Relaxed structures: Ti3Mo3Ge2Si

A uniaxial stress strained Ti3Mo3Ge2Si along [0001]. Positive strain is tensile. Indices refer to the conventional cell of the ordered crystal (P-62m). The atoms and the rest of the lattice relaxed, so that the only stress is the imposed one.

Ti3Mo3Ge2Si (P-62m), relaxed in AM05 (VASP):
{"group": "P-62m", "cell": {"a": 6.959, "c": 3.238}, "sites": [["Ge", "2d", "1/3", "2/3", 0.5], ["Mo", "3g", 0, 0.7394, 0.5], ["Si", "1a", 0, 0, 0], ["Ti", "3f", 0, 0.3824, 0]]}

Ti3Mo3Ge2Si (P-62m), relaxed in mBEEF (VASP):
{"group": "P-62m", "cell": {"a": 6.956, "c": 3.246}, "sites": [["Ge", "2d", "1/3", "2/3", 0.5], ["Mo", "3g", 0, 0.7387, 0.5], ["Si", "1a", 0, 0, 0], ["Ti", "3f", 0, 0.3837, 0]]}

Ti3Mo3Ge2Si (P-62m), relaxed in LAK (VASP):
{"group": "P-62m", "cell": {"a": 7.065, "c": 3.303}, "sites": [["Ge", "2d", "1/3", "2/3", 0.5], ["Mo", "3g", 0, 0.7398, 0.5], ["Si", "1a", 0, 0, 0], ["Ti", "3f", 0, 0.3838, 0]]}

Ti3Mo3Ge2Si (P-62m), relaxed in LDA (CP2K):
{"group": "P-62m", "cell": {"a": 6.892, "c": 3.226}, "sites": [["Ge", "2d", "1/3", "2/3", 0.5], ["Mo", "3g", 0, 0.7389, 0.5], ["Si", "1a", 0, 0, 0], ["Ti", "3f", 0, 0.3844, 0]]}

Ti3Mo3Ge2Si (P-62m), -2% uniaxial strain along [0001], relaxed in r2SCAN (our DFT code):
{"group": "P-62m", "cell": {"a": 7.029, "c": 3.208}, "sites": [["Ge", "2d", "1/3", "2/3", 0.5], ["Mo", "3g", 0, 0.7385, 0.5], ["Si", "1a", 0, 0, 0], ["Ti", "3f", 0, 0.3806, 0]]}

Ti3Mo3Ge2Si (P-62m), -2% uniaxial strain along [0001], relaxed in PBEsol (our DFT code):
{"group": "P-62m", "cell": {"a": 6.993, "c": 3.181}, "sites": [["Ge", "2d", "1/3", "2/3", 0.5], ["Mo", "3g", 0, 0.7378, 0.5], ["Si", "1a", 0, 0, 0], ["Ti", "3f", 0, 0.3813, 0]]}

Ti3Mo3Ge2Si (P-62m), -2% uniaxial strain along [0001], relaxed in mBEEF (VASP):
{"group": "P-62m", "cell": {"a": 6.995, "c": 3.181}, "sites": [["Ge", "2d", "1/3", "2/3", 0.5], ["Mo", "3g", 0, 0.7377, 0.5], ["Si", "1a", 0, 0, 0], ["Ti", "3f", 0, 0.3805, 0]]}

Ti3Mo3Ge2Si (P-62m), -2% uniaxial strain along [0001], relaxed in LAK (VASP):
{"group": "P-62m", "cell": {"a": 7.106, "c": 3.237}, "sites": [["Ge", "2d", "1/3", "2/3", 0.5], ["Mo", "3g", 0, 0.7392, 0.5], ["Si", "1a", 0, 0, 0], ["Ti", "3f", 0, 0.3793, 0]]}

Ti3Mo3Ge2Si (P-62m), -2% uniaxial strain along [0001], relaxed in HSE06 (our DFT code):
{"group": "P-62m", "cell": {"a": 7.012, "c": 3.187}, "sites": [["Ge", "2d", "1/3", "2/3", 0.5], ["Mo", "3g", 0, 0.7382, 0.5], ["Si", "1a", 0, 0, 0], ["Ti", "3f", 0, 0.3774, 0]]}

Ti3Mo3Ge2Si (P-62m), -1% uniaxial strain along [0001], relaxed in r2SCAN (our DFT code):
{"group": "P-62m", "cell": {"a": 7.011, "c": 3.241}, "sites": [["Ge", "2d", "1/3", "2/3", 0.5], ["Mo", "3g", 0, 0.7391, 0.5], ["Si", "1a", 0, 0, 0], ["Ti", "3f", 0, 0.3812, 0]]}

Ti3Mo3Ge2Si (P-62m), -1% uniaxial strain along [0001], relaxed in PBEsol (our DFT code):
{"group": "P-62m", "cell": {"a": 6.975, "c": 3.214}, "sites": [["Ge", "2d", "1/3", "2/3", 0.5], ["Mo", "3g", 0, 0.7385, 0.5], ["Si", "1a", 0, 0, 0], ["Ti", "3f", 0, 0.382, 0]]}

Ti3Mo3Ge2Si (P-62m), -1% uniaxial strain along [0001], relaxed in mBEEF (VASP):
{"group": "P-62m", "cell": {"a": 6.975, "c": 3.214}, "sites": [["Ge", "2d", "1/3", "2/3", 0.5], ["Mo", "3g", 0, 0.7382, 0.5], ["Si", "1a", 0, 0, 0], ["Ti", "3f", 0, 0.3823, 0]]}

Ti3Mo3Ge2Si (P-62m), -1% uniaxial strain along [0001], relaxed in LAK (VASP):
{"group": "P-62m", "cell": {"a": 7.083, "c": 3.27}, "sites": [["Ge", "2d", "1/3", "2/3", 0.5], ["Mo", "3g", 0, 0.7394, 0.5], ["Si", "1a", 0, 0, 0], ["Ti", "3f", 0, 0.3831, 0]]}

Ti3Mo3Ge2Si (P-62m), -1% uniaxial strain along [0001], relaxed in HSE06 (our DFT code):
{"group": "P-62m", "cell": {"a": 6.995, "c": 3.219}, "sites": [["Ge", "2d", "1/3", "2/3", 0.5], ["Mo", "3g", 0, 0.7386, 0.5], ["Si", "1a", 0, 0, 0], ["Ti", "3f", 0, 0.378, 0]]}

Ti3Mo3Ge2Si (P-62m), +1% uniaxial strain along [0001], relaxed in r2SCAN (our DFT code):
{"group": "P-62m", "cell": {"a": 6.975, "c": 3.306}, "sites": [["Ge", "2d", "1/3", "2/3", 0.5], ["Mo", "3g", 0, 0.7402, 0.5], ["Si", "1a", 0, 0, 0], ["Ti", "3f", 0, 0.3829, 0]]}

Ti3Mo3Ge2Si (P-62m), +1% uniaxial strain along [0001], relaxed in PBEsol (our DFT code):
{"group": "P-62m", "cell": {"a": 6.937, "c": 3.279}, "sites": [["Ge", "2d", "1/3", "2/3", 0.5], ["Mo", "3g", 0, 0.7397, 0.5], ["Si", "1a", 0, 0, 0], ["Ti", "3f", 0, 0.3839, 0]]}

Ti3Mo3Ge2Si (P-62m), +1% uniaxial strain along [0001], relaxed in mBEEF (VASP):
{"group": "P-62m", "cell": {"a": 6.94, "c": 3.279}, "sites": [["Ge", "2d", "1/3", "2/3", 0.5], ["Mo", "3g", 0, 0.7393, 0.5], ["Si", "1a", 0, 0, 0], ["Ti", "3f", 0, 0.3842, 0]]}

Ti3Mo3Ge2Si (P-62m), +1% uniaxial strain along [0001], relaxed in LAK (VASP):
{"group": "P-62m", "cell": {"a": 7.05, "c": 3.336}, "sites": [["Ge", "2d", "1/3", "2/3", 0.5], ["Mo", "3g", 0, 0.7402, 0.5], ["Si", "1a", 0, 0, 0], ["Ti", "3f", 0, 0.3835, 0]]}

Ti3Mo3Ge2Si (P-62m), +1% uniaxial strain along [0001], relaxed in HSE06 (our DFT code):
{"group": "P-62m", "cell": {"a": 6.959, "c": 3.285}, "sites": [["Ge", "2d", "1/3", "2/3", 0.5], ["Mo", "3g", 0, 0.7395, 0.5], ["Si", "1a", 0, 0, 0], ["Ti", "3f", 0, 0.3796, 0]]}

Ti3Mo3Ge2Si (P-62m), +2% uniaxial strain along [0001], relaxed in r2SCAN (our DFT code):
{"group": "P-62m", "cell": {"a": 6.957, "c": 3.339}, "sites": [["Ge", "2d", "1/3", "2/3", 0.5], ["Mo", "3g", 0, 0.7408, 0.5], ["Si", "1a", 0, 0, 0], ["Ti", "3f", 0, 0.3838, 0]]}

Ti3Mo3Ge2Si (P-62m), +2% uniaxial strain along [0001], relaxed in PBEsol (our DFT code):
{"group": "P-62m", "cell": {"a": 6.918, "c": 3.311}, "sites": [["Ge", "2d", "1/3", "2/3", 0.5], ["Mo", "3g", 0, 0.7404, 0.5], ["Si", "1a", 0, 0, 0], ["Ti", "3f", 0, 0.3849, 0]]}

Ti3Mo3Ge2Si (P-62m), +2% uniaxial strain along [0001], relaxed in AM05 (VASP):
{"group": "P-62m", "cell": {"a": 6.921, "c": 3.302}, "sites": [["Ge", "2d", "1/3", "2/3", 0.5], ["Mo", "3g", 0, 0.7407, 0.5], ["Si", "1a", 0, 0, 0], ["Ti", "3f", 0, 0.3844, 0]]}

Ti3Mo3Ge2Si (P-62m), +2% uniaxial strain along [0001], relaxed in mBEEF (VASP):
{"group": "P-62m", "cell": {"a": 6.924, "c": 3.311}, "sites": [["Ge", "2d", "1/3", "2/3", 0.5], ["Mo", "3g", 0, 0.7399, 0.5], ["Si", "1a", 0, 0, 0], ["Ti", "3f", 0, 0.3848, 0]]}

Ti3Mo3Ge2Si (P-62m), +2% uniaxial strain along [0001], relaxed in LAK (VASP):
{"group": "P-62m", "cell": {"a": 7.033, "c": 3.369}, "sites": [["Ge", "2d", "1/3", "2/3", 0.5], ["Mo", "3g", 0, 0.7407, 0.5], ["Si", "1a", 0, 0, 0], ["Ti", "3f", 0, 0.3839, 0]]}

Ti3Mo3Ge2Si (P-62m), +2% uniaxial strain along [0001], relaxed in HSE06 (our DFT code):
{"group": "P-62m", "cell": {"a": 6.942, "c": 3.317}, "sites": [["Ge", "2d", "1/3", "2/3", 0.5], ["Mo", "3g", 0, 0.74, 0.5], ["Si", "1a", 0, 0, 0], ["Ti", "3f", 0, 0.3804, 0]]}

Ti3Mo3Ge2Si (P-62m), +2% uniaxial strain along [0001], relaxed in LDA (CP2K):
{"group": "P-62m", "cell": {"a": 6.854, "c": 3.291}, "sites": [["Ge", "2d", "1/3", "2/3", 0.5], ["Mo", "3g", 0, 0.7401, 0.5], ["Si", "1a", 0, 0, 0], ["Ti", "3f", 0, 0.3867, 0]]}

Ti3Mo3Ge2Si (P-62m), +2% uniaxial strain along [0001], other dimensions held, relaxed in r2SCAN (our DFT code):
{"group": "P-62m", "cell": {"a": 6.993, "c": 3.339}, "sites": [["Ge", "2d", "1/3", "2/3", 0.5], ["Mo", "3g", 0, 0.7409, 0.5], ["Si", "1a", 0, 0, 0], ["Ti", "3f", 0, 0.3826, 0]]}

Ti3Mo3Ge2Si (P-62m), +2% uniaxial strain along [0001], other dimensions held, relaxed in PBEsol (our DFT code):
{"group": "P-62m", "cell": {"a": 6.956, "c": 3.311}, "sites": [["Ge", "2d", "1/3", "2/3", 0.5], ["Mo", "3g", 0, 0.7405, 0.5], ["Si", "1a", 0, 0, 0], ["Ti", "3f", 0, 0.3837, 0]]}

Ti3Mo3Ge2Si (P-62m), +2% uniaxial strain along [0001], other dimensions held, relaxed in mBEEF (VASP):
{"group": "P-62m", "cell": {"a": 6.956, "c": 3.311}, "sites": [["Ge", "2d", "1/3", "2/3", 0.5], ["Mo", "3g", 0, 0.74, 0.5], ["Si", "1a", 0, 0, 0], ["Ti", "3f", 0, 0.3841, 0]]}

Ti3Mo3Ge2Si (P-62m), +2% uniaxial strain along [0001], other dimensions held, relaxed in LAK (VASP):
{"group": "P-62m", "cell": {"a": 7.066, "c": 3.369}, "sites": [["Ge", "2d", "1/3", "2/3", 0.5], ["Mo", "3g", 0, 0.7408, 0.5], ["Si", "1a", 0, 0, 0], ["Ti", "3f", 0, 0.3836, 0]]}

Ti3Mo3Ge2Si (P-62m), +2% uniaxial strain along [0001], other dimensions held, relaxed in HSE06 (our DFT code):
{"group": "P-62m", "cell": {"a": 6.977, "c": 3.317}, "sites": [["Ge", "2d", "1/3", "2/3", 0.5], ["Mo", "3g", 0, 0.7401, 0.5], ["Si", "1a", 0, 0, 0], ["Ti", "3f", 0, 0.3794, 0]]}
